Relaxed structures from a DFT study of Pd on Al's site at the antiphase boundary on (112) in RuAl (Pm-3m)

They can include metastable forms and reference structures, such as a clean host or a free molecule. Learned potentials proposed many of the starting structures, and made any amorphous part.

A guest at one site (Al79PdRu80), relaxed in r2SCAN:
160
Lattice="8.4377 0 0 0 10.334 0 0 -1.3438 24.4593" pbc="T T T"
Al 2.109 1.094 0.573
Al 6.328 1.094 0.573
Ru 2.109 3.677 0.575
Ru 6.329 3.677 0.575
Al 2.11 6.262 0.573
Al 6.328 6.262 0.573
Ru 2.11 8.844 0.576
Ru 6.328 8.844 0.576
Ru 0 1.942 1.789
Ru 4.219 1.941 1.79
Al 0 4.524 1.789
Al 4.219 4.526 1.786
Ru 0 7.106 1.792
Ru 4.219 7.107 1.792
Al 0 9.693 1.787
Al 4.219 9.692 1.787
Ru 2.11 0.207 3.005
Ru 6.328 0.207 3.005
Al 2.109 2.789 3.005
Al 6.329 2.789 3.005
Ru 2.108 5.372 3.005
Ru 6.33 5.372 3.005
Al 2.109 7.957 3.006
Al 6.329 7.957 3.006
Al 0 1.059 4.221
Al 4.219 1.06 4.221
Ru 0 3.639 4.224
Ru 4.219 3.639 4.217
Al 0 6.228 4.222
Al 4.219 6.224 4.222
Ru 0 8.813 4.219
Ru 4.219 8.808 4.219
Ru 2.106 1.915 5.437
Ru 6.331 1.915 5.437
Al 2.112 4.493 5.441
Al 6.326 4.493 5.441
Ru 2.11 7.08 5.435
Ru 6.327 7.08 5.435
Al 2.107 9.664 5.437
Al 6.331 9.664 5.437
Ru 4.219 0.182 6.646
Ru 0 5.338 6.643
Ru 4.219 5.339 6.648
Ru 0 0.19 6.652
Al 0 2.748 6.687
Al 4.219 2.756 6.664
Al 0 7.924 6.652
Al 4.219 7.92 6.656
Al 2.106 1.017 7.871
Al 6.332 1.017 7.871
Ru 2.106 3.6 7.873
Ru 6.332 3.6 7.873
Al 2.111 6.172 7.867
Al 6.327 6.172 7.867
Ru 2.115 8.77 7.855
Ru 6.323 8.77 7.855
Al 0 4.438 9.043
Al 4.219 4.447 9.045
Al 0 9.598 9.026
Al 4.219 9.617 9.035
Ru 4.219 1.857 9.121
Ru 0 7.002 9.086
Ru 4.219 7.02 9.102
Ru 0 1.832 9.197
Al 2.115 2.659 10.245
Al 6.323 2.659 10.245
Al 2.113 7.809 10.202
Al 6.325 7.809 10.202
Ru 2.096 0.029 10.392
Ru 6.342 0.029 10.392
Ru 2.115 5.241 10.414
Ru 6.322 5.241 10.414
Al 0 6.103 11.439
Al 4.219 0.958 11.454
Al 4.219 6.138 11.454
Ru 0 8.645 11.482
Ru 4.219 8.735 11.525
Ru 0 3.578 11.58
Ru 4.219 3.57 11.553
Pd 0 0.897 11.81
Ru 2.11 4.188 12.841
Ru 6.328 4.188 12.841
Ru 2.095 9.401 12.799
Ru 6.343 9.401 12.799
Al 2.102 6.821 12.917
Al 6.336 6.821 12.917
Al 2.088 1.651 12.954
Al 6.349 1.651 12.954
Ru 4.219 2.505 13.977
Ru 0 7.697 13.964
Ru 4.219 7.681 13.952
Ru 0 2.58 14.058
Al 0 -0.072 14.208
Al 4.219 -0.087 14.157
Al 0 5.107 14.171
Al 4.219 5.082 14.163
Ru 2.114 0.731 15.287
Ru 6.324 0.731 15.287
Ru 2.113 5.903 15.264
Ru 6.325 5.903 15.264
Al 2.109 8.475 15.333
Al 6.329 8.475 15.333
Al 2.117 3.312 15.358
Al 6.321 3.312 15.358
Al 0 1.571 16.536
Al 4.219 1.57 16.518
Ru 4.219 4.146 16.531
Ru 0 4.159 16.538
Al 0 6.744 16.507
Al 4.219 6.737 16.509
Ru 0 9.306 16.535
Ru 4.219 9.304 16.519
Al 2.111 -0.172 17.731
Al 6.327 -0.172 17.731
Ru 2.111 2.406 17.749
Ru 6.327 2.406 17.749
Al 2.111 5 17.727
Al 6.327 5 17.727
Ru 2.109 7.572 17.741
Ru 6.329 7.572 17.741
Ru 0 0.669 18.963
Ru 4.219 0.669 18.956
Al 0 3.256 18.956
Al 4.219 3.256 18.956
Ru 0 5.84 18.956
Ru 4.219 5.84 18.956
Al 0 8.422 18.958
Al 4.219 8.423 18.951
Ru 2.109 -1.055 20.174
Ru 6.329 -1.055 20.174
Al 2.11 1.527 20.172
Al 6.327 1.527 20.172
Ru 2.109 4.114 20.172
Ru 6.329 4.114 20.172
Al 2.11 6.696 20.169
Al 6.328 6.696 20.169
Al 0 -0.205 21.391
Al 4.219 -0.204 21.385
Ru 0 2.381 21.388
Ru 4.219 2.38 21.388
Al 0 4.962 21.388
Al 4.219 4.963 21.386
Ru 0 7.546 21.391
Ru 4.219 7.546 21.387
Ru 2.11 0.644 22.602
Ru 6.327 0.644 22.602
Al 2.11 3.228 22.605
Al 6.328 3.228 22.605
Ru 2.109 5.812 22.601
Ru 6.329 5.812 22.601
Al 2.11 8.394 22.606
Al 6.328 8.394 22.606
Ru 0 -1.094 23.818
Ru 4.219 -1.093 23.816
Al 0 1.489 23.818
Al 4.219 1.491 23.819
Ru 0 4.073 23.817
Ru 4.219 4.075 23.816
Al 0 6.656 23.822
Al 4.219 6.657 23.82

A guest at one site (Al79PdRu80), relaxed in r2SCAN:
160
Lattice="8.4377 0 0 0 10.334 0 0 -1.3438 24.4593" pbc="T T T"
Al 2.103 1.101 0.572
Al 6.322 1.101 0.571
Ru 2.103 3.685 0.573
Ru 6.322 3.684 0.575
Al 2.103 6.267 0.578
Al 6.322 6.268 0.572
Ru 2.103 8.85 0.575
Ru 6.322 8.852 0.574
Ru 4.213 1.96 1.79
Ru 8.431 1.96 1.79
Al 4.212 4.544 1.788
Al 8.432 4.544 1.788
Ru 4.211 7.126 1.791
Ru 8.432 7.126 1.791
Al 4.212 9.71 1.788
Al 8.431 9.71 1.787
Ru 2.103 0.235 3.01
Ru 6.322 0.233 3.005
Al 2.103 2.816 3.007
Al 6.322 2.817 3.01
Ru 2.103 5.397 3.018
Ru 6.322 5.4 3.006
Al 2.103 7.983 3.009
Al 6.322 7.984 3.009
Al 4.214 1.096 4.221
Al 8.43 1.096 4.222
Ru 4.208 3.678 4.224
Ru 8.435 3.678 4.224
Al 4.214 6.261 4.226
Al 8.43 6.261 4.226
Ru 4.211 8.844 4.225
Ru 8.433 8.844 4.224
Ru 2.103 1.957 5.44
Ru 6.322 1.959 5.445
Al 6.322 4.544 5.441
Ru 2.103 7.12 5.445
Ru 6.322 7.119 5.443
Al 2.103 9.704 5.445
Al 6.322 9.706 5.437
Al 2.103 4.526 5.481
Ru 4.217 0.236 6.648
Ru 8.427 0.236 6.648
Al 0.01 2.82 6.66
Al 4.196 2.82 6.66
Ru 4.209 5.398 6.657
Ru 8.434 5.398 6.657
Al 4.211 7.976 6.665
Al 8.433 7.976 6.665
Al 2.103 1.07 7.879
Al 6.322 1.062 7.886
Ru 6.322 3.658 7.857
Al 2.103 6.227 7.89
Al 6.322 6.238 7.889
Ru 2.103 8.825 7.875
Ru 6.322 8.829 7.863
Ru 2.103 3.641 7.976
Al 4.227 9.694 9.039
Al 8.417 9.694 9.039
Ru 4.218 1.94 9.086
Ru 8.425 1.94 9.086
Al 4.233 4.54 9.059
Al 8.411 4.54 9.058
Ru 4.213 7.111 9.121
Ru 8.431 7.111 9.121
Al 6.322 2.737 10.215
Al 6.322 7.911 10.241
Al 2.103 7.856 10.253
Ru 2.103 0.057 10.382
Ru 6.322 0.165 10.449
Ru 2.103 5.301 10.461
Ru 6.322 5.34 10.456
Pd 2.103 2.66 10.557
Al 0.016 1.097 11.427
Al 4.19 1.098 11.426
Ru 4.283 3.705 11.545
Ru 8.361 3.705 11.545
Al 4.209 6.259 11.459
Al 8.435 6.259 11.459
Ru 4.217 8.846 11.542
Ru 8.427 8.846 11.542
Ru 2.103 4.094 12.84
Ru 2.103 9.278 12.812
Ru 6.322 9.273 12.834
Al 6.322 1.538 12.917
Ru 6.322 4.142 12.877
Al 6.322 6.716 12.94
Al 2.103 1.534 12.964
Al 2.103 6.67 12.956
Ru 4.22 2.45 13.938
Ru 8.424 2.45 13.938
Ru 0 7.622 13.939
Ru 4.206 7.622 13.939
Al 4.207 -0.13 14.133
Al 8.436 -0.13 14.133
Al 0.028 5.034 14.132
Al 4.178 5.034 14.132
Ru 2.103 0.65 15.271
Ru 6.322 0.644 15.253
Al 2.103 3.235 15.331
Al 6.322 3.218 15.341
Ru 2.103 5.836 15.292
Ru 6.322 5.808 15.256
Al 2.103 8.402 15.331
Al 6.322 8.389 15.334
Al 4.216 1.516 16.491
Al 8.428 1.516 16.491
Ru 4.212 4.088 16.515
Ru 8.432 4.088 16.515
Al 4.221 6.684 16.495
Al 8.423 6.684 16.495
Ru 4.211 9.253 16.514
Ru 8.432 9.253 16.514
Al 2.103 -0.224 17.722
Al 6.322 -0.223 17.714
Ru 2.103 2.353 17.73
Ru 6.322 2.352 17.736
Al 2.103 4.94 17.726
Al 6.322 4.944 17.715
Ru 2.103 7.522 17.737
Ru 6.322 7.522 17.736
Ru 4.213 0.633 18.943
Ru 8.431 0.633 18.943
Al 4.211 3.216 18.942
Al 8.433 3.216 18.942
Ru 4.213 5.801 18.944
Ru 8.431 5.801 18.944
Al 4.211 8.384 18.943
Al 8.433 8.384 18.944
Ru 2.103 -1.085 20.166
Ru 6.322 -1.087 20.162
Al 2.103 1.496 20.161
Al 6.322 1.495 20.164
Ru 2.103 4.081 20.166
Ru 6.322 4.081 20.162
Al 2.103 6.662 20.165
Al 6.322 6.662 20.165
Al 4.214 -0.226 21.378
Al 8.43 -0.226 21.378
Ru 4.213 2.357 21.379
Ru 8.431 2.357 21.379
Al 4.213 4.941 21.379
Al 8.431 4.941 21.379
Ru 4.213 7.524 21.379
Ru 8.431 7.524 21.379
Ru 2.103 0.629 22.596
Ru 6.322 0.631 22.597
Al 2.103 3.212 22.599
Al 6.322 3.213 22.599
Ru 2.103 5.796 22.598
Ru 6.322 5.797 22.597
Al 2.103 8.379 22.601
Al 6.322 8.38 22.599
Ru 4.212 -1.096 23.812
Ru 8.432 -1.096 23.812
Al 4.212 1.488 23.814
Al 8.432 1.488 23.814
Ru 4.212 4.071 23.813
Ru 8.432 4.071 23.813
Al 4.213 6.655 23.815
Al 8.431 6.655 23.815

A guest at one site (Al79PdRu80), relaxed in r2SCAN:
160
Lattice="8.4377 0 0 0 10.334 0 0 -1.3438 24.4593" pbc="T T T"
Al 2.1 1.098 0.573
Al 6.319 1.098 0.573
Ru 2.1 3.681 0.574
Ru 6.32 3.681 0.575
Al 2.102 6.266 0.572
Al 6.317 6.266 0.572
Ru 2.1 8.85 0.574
Ru 6.32 8.85 0.574
Ru 4.21 1.963 1.79
Ru 8.428 1.968 1.79
Al 4.21 4.547 1.784
Al 8.429 4.55 1.788
Ru 4.21 7.13 1.794
Ru 8.429 7.134 1.781
Al 4.21 9.715 1.788
Al 8.429 9.717 1.79
Ru 2.101 0.242 3.011
Ru 6.318 0.242 3.01
Al 2.099 2.824 3.011
Al 6.32 2.824 3.012
Ru 2.103 5.408 3.006
Ru 6.316 5.408 3.006
Al 2.098 7.991 3.01
Al 6.322 7.991 3.01
Al 4.21 1.107 4.225
Al 8.428 1.111 4.221
Ru 4.21 3.69 4.217
Ru 8.428 3.699 4.223
Al 4.21 6.276 4.232
Al 8.428 6.285 4.2
Ru 4.21 8.852 4.222
Ru 8.429 8.864 4.225
Ru 2.101 1.971 5.446
Ru 6.318 1.971 5.446
Al 2.102 4.555 5.44
Al 6.317 4.555 5.44
Ru 2.093 7.133 5.446
Ru 6.326 7.133 5.446
Al 2.103 9.719 5.446
Al 6.316 9.719 5.446
Al 4.21 2.822 6.645
Ru 8.428 5.432 6.647
Ru 4.21 0.25 6.659
Ru 8.428 0.261 6.653
Al 8.428 2.838 6.662
Ru 4.209 5.408 6.658
Al 4.21 7.995 6.665
Al 8.428 8.011 6.665
Al 2.104 1.094 7.894
Al 6.315 1.094 7.894
Ru 2.099 3.69 7.87
Ru 6.32 3.689 7.87
Al 2.105 6.27 7.901
Al 6.314 6.269 7.901
Ru 2.099 8.863 7.878
Ru 6.32 8.862 7.878
Ru 4.209 1.989 9.112
Ru 8.429 1.952 9.115
Al 4.21 4.568 9.057
Pd 8.428 4.573 9.098
Ru 4.209 7.148 9.129
Ru 8.428 7.171 9.128
Al 4.21 9.738 9.057
Al 8.428 9.738 9.053
Al 2.093 2.764 10.259
Al 6.326 2.763 10.259
Al 2.107 7.934 10.259
Al 6.312 7.934 10.259
Ru 2.101 0.182 10.458
Ru 6.318 0.182 10.458
Ru 2.131 5.358 10.484
Ru 6.288 5.357 10.484
Al 4.209 1.137 11.444
Al 8.429 6.271 11.449
Al 8.428 1.107 11.455
Al 4.209 6.325 11.472
Ru 8.428 8.866 11.55
Ru 4.21 3.724 11.567
Ru 8.428 3.701 11.582
Ru 4.21 8.891 11.556
Ru 2.098 9.223 12.839
Ru 6.321 9.223 12.839
Al 2.098 1.471 12.945
Al 6.321 1.471 12.945
Ru 2.103 4.045 12.852
Ru 6.316 4.045 12.853
Al 2.099 6.638 12.939
Al 6.32 6.638 12.939
Ru 4.21 2.406 13.933
Ru 8.428 2.397 13.95
Ru 4.21 7.581 13.934
Ru 8.428 7.575 13.929
Al 4.21 -0.171 14.138
Al 8.429 -0.176 14.141
Al 4.21 4.998 14.141
Al 8.428 4.987 14.143
Ru 2.101 0.603 15.27
Ru 6.318 0.603 15.27
Al 2.101 3.18 15.339
Al 6.318 3.18 15.34
Ru 2.099 5.77 15.264
Ru 6.32 5.77 15.264
Al 2.1 8.349 15.333
Al 6.32 8.349 15.334
Al 4.21 1.48 16.496
Al 8.429 1.476 16.499
Ru 8.429 4.05 16.521
Ru 4.21 4.051 16.518
Al 4.21 6.646 16.494
Al 8.429 6.645 16.493
Ru 4.21 9.217 16.519
Ru 8.429 9.215 16.518
Al 2.099 -0.259 17.721
Al 6.32 -0.259 17.721
Ru 2.1 2.319 17.736
Ru 6.319 2.319 17.736
Al 2.101 4.909 17.72
Al 6.318 4.909 17.72
Ru 2.1 7.486 17.734
Ru 6.32 7.486 17.734
Ru 4.21 0.604 18.945
Ru 8.429 0.604 18.946
Al 4.21 3.187 18.944
Al 8.429 3.187 18.946
Ru 4.21 5.772 18.945
Ru 8.429 5.772 18.944
Al 4.21 8.353 18.945
Al 8.429 8.355 18.944
Al 2.101 1.473 20.165
Al 6.319 1.473 20.165
Ru 2.101 4.058 20.165
Ru 6.319 4.058 20.165
Al 2.1 6.639 20.164
Al 6.319 6.639 20.164
Ru 2.101 9.225 20.164
Ru 6.319 9.225 20.164
Al 4.21 -0.245 21.38
Al 8.429 -0.245 21.38
Ru 4.21 2.339 21.379
Ru 8.429 2.339 21.38
Al 4.21 4.923 21.379
Al 8.429 4.924 21.379
Ru 4.21 7.506 21.38
Ru 8.429 7.506 21.378
Ru 2.1 0.617 22.597
Ru 6.319 0.617 22.597
Al 2.1 3.2 22.6
Al 6.32 3.2 22.6
Ru 2.101 5.784 22.597
Ru 6.319 5.784 22.597
Al 2.1 8.367 22.599
Al 6.32 8.367 22.599
Ru 4.21 -1.104 23.813
Ru 8.429 -1.104 23.813
Al 4.21 1.48 23.814
Al 8.428 1.48 23.814
Ru 4.21 4.063 23.812
Ru 8.429 4.065 23.813
Al 4.21 6.647 23.817
Al 8.428 6.65 23.811

A guest at one site (Al79PdRu80), relaxed in r2SCAN:
160
Lattice="8.4377 0 0 0 10.334 0 0 -1.3438 24.4593" pbc="T T T"
Al 2.111 1.089 0.569
Al 6.325 1.089 0.569
Ru 2.124 3.671 0.562
Ru 6.312 3.671 0.562
Al 2.108 6.259 0.574
Al 6.328 6.259 0.574
Ru 2.107 8.842 0.579
Ru 6.329 8.842 0.579
Ru 8.437 1.941 1.792
Ru 4.218 1.964 1.777
Al 4.218 4.543 1.789
Pd 8.437 4.544 1.792
Ru 4.218 7.121 1.806
Ru 8.437 7.145 1.793
Al 4.218 9.71 1.79
Al 8.437 9.71 1.789
Ru 2.107 0.241 3.007
Ru 6.329 0.241 3.007
Al 2.109 2.824 3.009
Al 6.327 2.824 3.009
Ru 2.125 5.413 3.023
Ru 6.311 5.413 3.023
Al 2.112 7.994 3.015
Al 6.324 7.994 3.015
Al 4.218 1.115 4.225
Al 8.437 1.097 4.23
Ru 4.218 3.702 4.226
Al -0.001 6.264 4.223
Ru -0.001 8.847 4.226
Ru 4.218 8.865 4.228
Ru 8.437 3.676 4.252
Al 4.218 6.295 4.258
Ru 2.103 1.976 5.449
Ru 6.333 1.976 5.449
Ru 2.104 7.139 5.449
Ru 6.332 7.139 5.449
Al 2.108 9.726 5.445
Al 6.328 9.726 5.445
Al 2.112 4.556 5.455
Al 6.324 4.556 5.455
Ru -0.001 0.249 6.66
Ru 4.218 0.258 6.657
Al -0.001 2.819 6.703
Al 4.218 2.83 6.667
Ru -0.001 5.414 6.658
Ru 4.218 5.42 6.668
Al -0.001 8 6.677
Al 4.218 7.998 6.672
Al 2.108 1.095 7.899
Al 6.328 1.095 7.899
Ru 2.112 3.691 7.88
Ru 6.325 3.691 7.88
Al 2.107 6.262 7.899
Al 6.329 6.262 7.9
Ru 2.11 8.855 7.874
Ru 6.326 8.855 7.874
Ru -0.001 1.962 9.135
Ru 4.218 1.966 9.125
Al -0.001 4.554 9.06
Al 4.218 4.557 9.064
Ru -0.001 7.131 9.127
Ru 4.218 7.135 9.126
Al -0.001 9.72 9.057
Al 4.218 9.723 9.057
Al 2.11 2.747 10.255
Al 6.326 2.747 10.254
Al 2.109 7.914 10.252
Al 6.327 7.914 10.252
Ru 2.108 0.166 10.459
Ru 6.328 0.166 10.459
Ru 2.108 5.334 10.46
Ru 6.328 5.334 10.46
Al -0.001 1.093 11.459
Al 4.218 1.097 11.451
Al -0.001 6.262 11.453
Al 4.218 6.265 11.452
Ru -0.001 3.682 11.555
Ru 4.218 3.686 11.555
Ru -0.001 8.853 11.552
Ru 4.218 8.853 11.555
Ru 2.108 4.057 12.838
Ru 6.328 4.057 12.838
Ru 2.109 9.225 12.836
Ru 6.327 9.225 12.836
Al 2.11 1.479 12.94
Al 6.326 1.479 12.94
Al 2.108 6.646 12.938
Al 6.328 6.646 12.938
Ru -0.001 2.409 13.934
Ru 4.218 2.41 13.934
Ru -0.001 7.578 13.931
Ru 4.218 7.577 13.934
Al -0.001 -0.172 14.14
Al 4.218 -0.172 14.139
Al -0.001 4.996 14.138
Al 4.218 4.997 14.137
Ru 2.109 0.608 15.266
Ru 6.327 0.608 15.266
Al 2.108 3.187 15.332
Al 6.329 3.187 15.332
Ru 2.109 5.776 15.264
Ru 6.327 5.776 15.264
Al 2.108 8.354 15.331
Al 6.328 8.354 15.331
Al -0.001 1.481 16.49
Al 4.218 1.48 16.491
Ru -0.001 4.054 16.515
Ru 4.218 4.051 16.512
Al 4.218 6.647 16.492
Al -0.001 6.652 16.484
Ru -0.001 9.22 16.515
Ru 4.218 9.218 16.515
Al 2.109 -0.256 17.718
Al 6.327 -0.256 17.718
Ru 2.108 2.321 17.731
Ru 6.328 2.321 17.731
Al 2.111 4.911 17.715
Al 6.325 4.911 17.715
Ru 2.108 7.489 17.73
Ru 6.328 7.489 17.73
Ru -0.001 0.609 18.94
Ru 4.218 0.605 18.943
Al -0.001 3.191 18.943
Al 4.218 3.189 18.935
Ru -0.001 5.778 18.928
Ru 4.218 5.773 18.943
Al -0.001 8.359 18.942
Al 4.218 8.355 18.943
Ru 2.11 -1.108 20.163
Ru 6.326 -1.108 20.163
Al 2.105 1.473 20.162
Al 6.331 1.473 20.162
Ru 2.112 4.059 20.157
Ru 6.324 4.059 20.157
Al 2.107 6.64 20.161
Al 6.329 6.64 20.161
Al 8.437 4.936 21.345
Al 4.218 -0.245 21.379
Al 8.437 -0.242 21.373
Ru -0.001 2.348 21.38
Ru 4.218 2.339 21.366
Al 4.218 4.922 21.383
Ru -0.001 7.514 21.377
Ru 4.218 7.502 21.378
Ru 2.105 0.615 22.594
Ru 6.33 0.615 22.594
Al 2.114 3.198 22.59
Al 6.322 3.198 22.59
Ru 2.102 5.777 22.593
Ru 6.333 5.777 22.593
Al 2.109 8.363 22.601
Al 6.327 8.363 22.601
Ru 4.218 -1.12 23.812
Ru 8.437 -1.103 23.813
Al 4.218 1.454 23.783
Al 8.437 1.482 23.819
Ru 4.218 4.045 23.814
Ru 8.437 4.07 23.787
Al 4.218 6.634 23.817
Al 8.437 6.651 23.812

A guest at one site (Al79PdRu80), relaxed in r2SCAN:
160
Lattice="8.4377 0 0 0 10.334 0 0 -1.3438 24.4593" pbc="T T T"
Pd 2.11 1.103 0.574
Al 6.329 1.1 0.572
Ru 2.11 3.704 0.575
Ru 6.329 3.679 0.589
Al 2.11 6.269 0.572
Al 6.329 6.268 0.573
Ru 2.11 8.834 0.574
Ru 6.329 8.856 0.56
Ru 4.236 1.974 1.804
Ru 8.421 1.974 1.804
Al 4.223 4.555 1.793
Al 8.435 4.555 1.792
Ru 0.002 7.135 1.789
Ru 4.218 7.135 1.789
Al 0.001 9.719 1.788
Al 4.219 9.719 1.788
Ru 2.11 0.234 3.035
Ru 6.329 0.258 3.009
Al 2.11 2.82 3.006
Al 6.329 2.85 3.043
Ru 2.11 5.405 3.01
Ru 6.329 5.422 3.011
Al 2.11 7.986 3.013
Al 6.329 8.003 3.01
Al 4.224 1.109 4.234
Al 8.434 1.109 4.234
Ru 0.005 3.689 4.228
Ru 4.215 3.69 4.228
Al 0 6.278 4.224
Al 4.22 6.278 4.224
Ru 0.007 8.862 4.228
Ru 4.213 8.862 4.228
Ru 2.11 1.967 5.445
Al 6.329 4.559 5.445
Ru 2.11 7.134 5.447
Ru 6.329 7.145 5.448
Al 6.329 9.725 5.441
Ru 6.329 1.975 5.458
Al 2.11 4.559 5.452
Al 2.11 9.712 5.479
Ru 4.223 0.259 6.662
Ru 8.435 0.259 6.662
Al 0.004 2.836 6.672
Al 4.216 2.836 6.672
Ru 4.221 5.425 6.656
Ru 8.437 5.425 6.656
Al 0.002 8.004 6.672
Al 4.218 8.003 6.672
Al 2.11 1.098 7.898
Al 6.329 1.099 7.904
Ru 2.11 3.692 7.876
Ru 6.329 3.696 7.874
Al 2.11 6.264 7.896
Al 6.329 6.267 7.898
Ru 2.11 8.858 7.886
Ru 6.329 8.862 7.874
Ru 0.001 1.972 9.126
Ru 4.219 1.972 9.126
Al 0 4.561 9.057
Al 4.221 4.56 9.057
Ru 0.002 7.137 9.126
Ru 4.218 7.137 9.126
Al 4.221 9.727 9.059
Al 8.437 9.727 9.059
Al 2.11 2.75 10.252
Al 6.329 2.752 10.252
Al 2.11 7.915 10.258
Al 6.329 7.918 10.25
Ru 2.11 0.17 10.458
Ru 6.329 0.17 10.458
Ru 2.11 5.338 10.457
Ru 6.329 5.338 10.457
Al 0.001 1.102 11.451
Al 4.219 1.101 11.451
Al 0.001 6.269 11.451
Al 4.22 6.268 11.452
Ru 0.001 3.69 11.552
Ru 4.22 3.69 11.552
Ru 0 8.856 11.552
Ru 4.22 8.856 11.553
Ru 2.11 4.062 12.834
Ru 6.329 4.061 12.835
Ru 2.11 9.226 12.836
Ru 6.329 9.229 12.837
Al 2.11 1.482 12.937
Al 6.329 1.483 12.936
Al 2.11 6.649 12.938
Al 6.329 6.65 12.938
Ru 0 2.413 13.931
Ru 4.22 2.413 13.931
Ru 0 7.58 13.931
Ru 4.22 7.58 13.931
Al 0.002 -0.168 14.135
Al 4.219 -0.168 14.136
Al 0.001 4.999 14.136
Al 4.22 4.999 14.136
Ru 2.11 0.613 15.262
Ru 6.329 0.613 15.261
Al 2.11 3.193 15.325
Al 6.329 3.191 15.331
Ru 2.11 5.779 15.263
Ru 6.329 5.779 15.263
Al 2.11 8.358 15.329
Al 6.329 8.356 15.33
Al 4.221 1.484 16.488
Al 8.437 1.485 16.488
Ru 0.002 4.056 16.512
Ru 4.218 4.056 16.512
Al 0 6.651 16.489
Al 4.22 6.651 16.489
Ru 0.001 9.222 16.512
Ru 4.219 9.222 16.512
Al 2.11 -0.251 17.716
Al 6.329 -0.252 17.71
Ru 2.11 2.329 17.718
Ru 6.329 2.326 17.731
Al 2.11 4.918 17.716
Al 6.329 4.914 17.716
Ru 2.11 7.495 17.728
Ru 6.329 7.492 17.731
Ru 4.223 0.61 18.935
Ru 8.435 0.61 18.935
Al 0.003 3.192 18.94
Al 4.218 3.192 18.94
Ru -0.001 5.777 18.941
Ru 4.221 5.777 18.941
Al 0.004 8.359 18.941
Al 4.216 8.359 18.941
Ru 6.329 -1.105 20.15
Al 2.11 1.49 20.129
Ru 2.11 -1.096 20.163
Al 6.329 1.477 20.167
Ru 2.11 4.071 20.159
Ru 6.329 4.059 20.16
Al 2.11 6.646 20.156
Al 6.329 6.643 20.162
Al 4.224 -0.242 21.369
Al 8.433 -0.242 21.369
Ru 0.007 2.337 21.375
Ru 4.213 2.337 21.375
Al 0 4.922 21.379
Al 4.22 4.922 21.379
Ru 0.004 7.509 21.375
Ru 4.217 7.508 21.375
Ru 2.11 0.627 22.57
Ru 6.329 0.603 22.596
Al 2.11 3.209 22.595
Al 6.329 3.191 22.599
Ru 2.11 5.789 22.595
Ru 6.329 5.773 22.595
Al 6.329 8.345 22.567
Al 2.11 8.374 22.602
Ru 4.235 -1.111 23.8
Ru 8.423 -1.111 23.8
Al 0.002 1.478 23.816
Al 4.219 1.478 23.816
Ru 0.002 4.061 23.816
Ru 4.218 4.061 23.816
Al 4.222 6.642 23.811
Al 8.436 6.642 23.811
